Relaxed structures from a DFT study of these cases:
- solid Hf(C6H6NO)2(NMe2)2 (C6H6NO has SMILES Cc1cccc([O-])n1); molecular crystal, 2 formula units per primitive cell, hypothetical packing copied from the Ti analogue
- gaseous Hf(C6H6NO)2(NMe2)2 (C6H6NO has SMILES Cc1cccc([O-])n1); 2 formula units per primitive cell, hypothetical packing copied from the Ti analogue

They can include metastable forms, forms that only their symmetry keeps from distorting, and reference structures, such as a clean host or a free molecule. Many lattices were held, and may come from another functional.

The crystal (HfC16H24N4O2), relaxed in rev-vdW-DF2 with the lattice free:
{"group": "P-1", "cell": {"a": 9.033, "b": 9.423, "c": 12.196, "alpha": 84.25, "beta": 76.55, "gamma": 61.89}, "sites": [["C", "2i", 0.065, 0.1042, 0.6572], ["C", "2i", 0.0675, 0.6369, 0.5704], ["C", "2i", 0.0726, 0.6615, 0.2293], ["C", "2i", 0.0861, 0.9104, 0.3191], ["C", "2i", 0.1536, 0.1148, 0.0122], ["C", "2i", 0.2281, 0.6696, 0.202], ["C", "2i", 0.2292, 0.9888, 0.5837], ["C", "2i", 0.2329, 0.7954, 0.249], ["C", "2i", 0.2648, 0.4917, 0.9325], ["C", "2i", 0.3046, 0.6399, 0.7672], ["C", "2i", 0.3142, 0.0397, 0.9228], ["C", "2i", 0.3257, 0.426, 0.4633], ["C", "2i", 0.4031, 0.0936, 0.2557], ["C", "2i", 0.4175, 0.1848, 0.1609], ["C", "2i", 0.4397, 0.8811, 0.9286], ["C", "2i", 0.4667, 0.0658, 0.7431], ["H", "2i", 0.0113, 0.3234, 0.3438], ["H", "2i", 0.0173, 0.3595, 0.484], ["H", "2i", 0.0416, 0.1368, 0.978], ["H", "2i", 0.0893, 0.0098, 0.3556], ["H", "2i", 0.1136, 0.7262, 0.537], ["H", "2i", 0.1307, 0.2322, 0.0408], ["H", "2i", 0.1587, 0.0361, 0.0857], ["H", "2i", 0.1711, 0.6054, 0.9785], ["H", "2i", 0.205, 0.7559, 0.8094], ["H", "2i", 0.2105, 0.9082, 0.5355], ["H", "2i", 0.2283, 0.3981, 0.9689], ["H", "2i", 0.2583, 0.4247, 0.3983], ["H", "2i", 0.288, 0.0536, 0.5247], ["H", "2i", 0.2967, 0.1418, 0.3284], ["H", "2i", 0.3079, 0.6518, 0.6761], ["H", "2i", 0.3165, 0.3084, 0.157], ["H", "2i", 0.3235, 0.9141, 0.6357], ["H", "2i", 0.3401, 0.5784, 0.1472], ["H", "2i", 0.3528, 0.8032, 0.2324], ["H", "2i", 0.3815, 0.5093, 0.433], ["H", "2i", 0.3916, 0.4595, 0.9517], ["H", "2i", 0.4253, 0.8099, 0.0028], ["H", "2i", 0.4297, 0.6228, 0.78], ["H", "2i", 0.4314, 0.3044, 0.4684], ["Hf", "2i", 0.2179, 0.3669, 0.7245], ["N", "2i", 0.0678, 0.2281, 0.7015], ["N", "2i", 0.2109, 0.4765, 0.5728], ["N", "2i", 0.2705, 0.5068, 0.8121], ["N", "2i", 0.332, 0.1304, 0.8324], ["O", "2i", 0.0443, 0.5494, 0.1935], ["O", "2i", 0.4591, 0.1672, 0.6588]]}

A free molecule (16 C, 24 H, 1 Hf, 4 N and 2 O atoms), relaxed in rev-vdW-DF2:
47
pbc="F F F"
H 0.536 3.229 -3.671
H 2.864 -2.937 -2.701
H -1.661 2.338 -4.473
H 4.721 -2.049 -1.278
H -2.963 0.743 -3.021
H 4.18 -0.597 0.709
H 2.224 3.363 -1.917
H 2.445 1.773 -1.132
H 1.619 3.07 -0.257
H -0.53 -3.079 -1.689
H 0.484 -3.109 -3.162
H -0.418 -1.634 -2.705
H -0.344 3.538 2.264
H 1.026 2.381 2.199
H 0.101 2.592 3.71
H -2.152 1.617 3.888
H -2.849 0.776 2.472
H -2.694 2.555 2.466
H -1.392 -3.718 1.329
H -2.106 -2.565 0.155
H -2.953 -2.925 1.683
H -2.129 -1.962 3.776
H -0.632 -0.979 3.757
H -0.543 -2.75 3.541
O -2.006 -0.033 -0.593
O 1.603 0.022 1.325
C -0.043 2.542 -3.053
C 2.648 -2.315 -1.833
C -1.275 2.037 -3.496
C 3.683 -1.812 -1.031
C 0.441 2.155 -1.804
C 1.327 -2.011 -1.509
C -2.005 1.159 -2.709
C 3.403 -1.012 0.067
N -0.876 1.478 2.191
N -1.259 -1.658 1.859
N -0.276 1.312 -1.034
N 1.054 -1.247 -0.431
C 1.755 2.624 -1.255
C 0.157 -2.49 -2.316
C 0.016 2.545 2.605
C -2.2 1.612 2.779
C -1.953 -2.765 1.227
C -1.135 -1.844 3.296
C -1.464 0.806 -1.459
C 2.051 -0.739 0.343
Hf -0.48 -0.04 0.89

A free molecule (16 C, 24 H, 1 Hf, 4 N and 2 O atoms), relaxed in rev-vdW-DF2:
47
pbc="F F F"
H -3.385 3.384 -1.133
H 3.109 2.791 -2.597
H -3.987 1.824 -2.994
H 3.737 3.753 -0.374
H -2.936 -0.464 -3.091
H 2.836 2.709 1.735
H -0.524 3.038 0.885
H -1.811 2.36 1.892
H -2.132 3.818 0.907
H 1.726 -0.46 -3.039
H 1.912 1.107 -3.882
H 0.359 0.66 -3.118
H -2.485 -0.412 3.359
H -0.889 0.394 3.214
H -1.074 -1.05 4.246
H -1.277 -3.261 3.2
H -1.316 -3.381 1.416
H -2.724 -2.726 2.298
H 1.614 -4.255 1.339
H 1.59 -2.731 2.276
H 2.986 -3.115 1.229
H 2.638 -2.996 -1.301
H 0.988 -2.6 -1.882
H 1.308 -4.169 -1.095
O -1.146 -1.258 -1.201
O 1.178 0.554 1.626
C -2.945 2.388 -1.186
C 2.732 2.348 -1.674
C -3.276 1.508 -2.227
C 3.079 2.882 -0.425
C -2.038 1.976 -0.21
C 1.894 1.235 -1.73
C -2.708 0.245 -2.295
C 2.592 2.32 0.746
N -1.046 -1.421 2.157
N 1.222 -2.496 0.209
N -1.497 0.743 -0.268
N 1.433 0.679 -0.591
C -1.61 2.853 0.929
C 1.455 0.607 -3.018
C -1.39 -0.583 3.29
C -1.615 -2.755 2.272
C 1.881 -3.178 1.312
C 1.555 -3.087 -1.074
C -1.8 -0.112 -1.281
C 1.751 1.199 0.625
Hf 0.039 -0.864 0.522
